Relaxed structures: F-43m SiGe(110) on P63/m Ba4Ta2O9(0001)

6 cells of SiGe(110) on 4 of Ba4Ta2O9(0001), with [001] along [1-100]; the film is strained by +3.5% and −5.0% in the plane and +1.3% along its normal. The learned potential PET-MAD placed the film on the substrate, for up to three pairs of terminations. DFT then relaxed up to 6 Å on each side of the interface, with the rest of the substrate held and the rest of the film rigid, and the same atoms of each slab alone.

The strained slab of F-43m SiGe(110) alone (Ge72H12Si72), relaxed in r2SCAN+rVV10:
156
Lattice="0 10.5126 0 -12.1389 0 0 0 0 38.4" pbc="T T F"
Ge -10.632 3.05 7.541
Ge -6.586 3.05 7.542
Ge -2.539 3.05 7.541
Ge -10.634 8.306 7.541
Ge -6.588 8.306 7.541
Ge -2.541 8.306 7.542
Si -8.609 1.934 8.315
Si -4.563 1.934 8.315
Si -0.516 1.934 8.314
Si -8.612 7.19 8.314
Si -4.565 7.19 8.314
Si -0.519 7.19 8.315
Si -10.629 4.076 9.77
Si -6.583 4.076 9.77
Si -2.537 4.076 9.77
Si -10.628 9.332 9.77
Si -6.582 9.332 9.77
Si -2.536 9.332 9.77
Ge -8.605 0.152 9.866
Ge -4.559 0.152 9.866
Ge -0.512 0.152 9.865
Ge -8.606 5.408 9.865
Ge -4.56 5.409 9.866
Ge -0.513 5.408 9.866
Ge -10.629 2.804 11.815
Ge -6.582 2.804 11.815
Ge -2.536 2.805 11.815
Ge -10.628 8.06 11.815
Ge -6.582 8.061 11.815
Ge -2.536 8.06 11.815
Si -8.605 1.493 11.854
Si -4.559 1.493 11.854
Si -0.513 1.492 11.854
Si -8.605 6.749 11.854
Si -4.559 6.749 11.854
Si -0.512 6.749 11.854
Ge -8.605 0.153 13.824
Ge -4.559 0.153 13.824
Ge -0.512 0.153 13.824
Si -10.628 4.112 13.824
Si -6.582 4.112 13.824
Si -2.536 4.112 13.824
Ge -8.605 5.41 13.824
Ge -4.559 5.41 13.824
Ge -0.512 5.41 13.824
Si -10.628 9.369 13.824
Si -6.582 9.369 13.824
Si -2.536 9.369 13.824
Si -8.605 1.484 15.805
Si -4.559 1.484 15.805
Si -0.513 1.484 15.805
Ge -10.628 2.781 15.805
Ge -6.582 2.781 15.805
Ge -2.536 2.781 15.805
Si -8.605 6.74 15.805
Si -4.559 6.74 15.805
Si -0.513 6.74 15.805
Ge -10.628 8.038 15.805
Ge -6.582 8.038 15.805
Ge -2.536 8.038 15.805
Ge -8.605 0.153 17.786
Ge -4.559 0.153 17.786
Ge -0.512 0.153 17.786
Si -10.628 4.112 17.786
Si -6.582 4.112 17.786
Si -2.536 4.112 17.786
Ge -8.605 5.41 17.786
Ge -4.559 5.41 17.786
Ge -0.512 5.41 17.786
Si -10.628 9.369 17.786
Si -6.582 9.369 17.786
Si -2.536 9.369 17.786
Si -8.605 1.484 19.767
Si -4.559 1.484 19.767
Si -0.513 1.484 19.767
Ge -10.628 2.781 19.768
Ge -6.582 2.781 19.768
Ge -2.536 2.781 19.768
Si -8.605 6.74 19.767
Si -4.559 6.74 19.767
Si -0.513 6.74 19.767
Ge -10.628 8.038 19.768
Ge -6.582 8.038 19.768
Ge -2.536 8.038 19.768
Ge -8.605 0.153 21.749
Ge -4.559 0.153 21.749
Ge -0.512 0.153 21.749
Si -10.628 4.112 21.749
Si -6.582 4.112 21.749
Si -2.536 4.112 21.749
Ge -8.605 5.41 21.749
Ge -4.559 5.41 21.749
Ge -0.512 5.41 21.749
Si -10.628 9.369 21.749
Si -6.582 9.369 21.749
Si -2.536 9.369 21.749
Si -8.605 1.484 23.73
Si -4.559 1.484 23.73
Si -0.513 1.484 23.73
Ge -10.628 2.781 23.73
Ge -6.582 2.781 23.73
Ge -2.536 2.781 23.73
Si -8.605 6.74 23.73
Si -4.559 6.74 23.73
Si -0.513 6.74 23.73
Ge -10.628 8.038 23.73
Ge -6.582 8.038 23.73
Ge -2.536 8.038 23.73
Ge -8.602 0.154 25.709
Ge -4.555 0.154 25.709
Ge -0.509 0.154 25.709
Si -10.626 4.115 25.71
Si -6.58 4.115 25.71
Si -2.533 4.115 25.71
Ge -8.602 5.41 25.709
Ge -4.555 5.41 25.709
Ge -0.509 5.41 25.709
Si -10.626 9.371 25.71
Si -6.58 9.371 25.71
Si -2.533 9.371 25.71
Si -8.601 1.485 27.691
Si -4.555 1.485 27.691
Si -0.509 1.485 27.691
Ge -10.623 2.788 27.689
Ge -6.577 2.788 27.689
Ge -2.53 2.788 27.689
Si -8.601 6.741 27.691
Si -4.555 6.741 27.691
Si -0.509 6.741 27.691
Ge -10.623 8.044 27.689
Ge -6.577 8.044 27.689
Ge -2.53 8.044 27.689
Ge -8.599 0.146 29.656
Ge -4.553 0.146 29.656
Ge -0.506 0.146 29.656
Si -10.623 4.118 29.667
Si -6.576 4.118 29.667
Si -2.53 4.118 29.667
Ge -8.599 5.403 29.656
Ge -4.553 5.403 29.656
Ge -0.506 5.403 29.656
Si -10.623 9.374 29.667
Si -6.576 9.374 29.667
Si -2.53 9.374 29.667
H -10.616 3.181 30.83
H -6.57 3.181 30.83
H -2.524 3.181 30.83
H -10.616 8.437 30.83
H -6.57 8.437 30.83
H -2.524 8.437 30.83
H -8.599 1.095 30.865
H -4.553 1.095 30.865
H -0.506 1.095 30.865
H -8.599 6.351 30.865
H -4.553 6.351 30.865
H -0.506 6.351 30.865
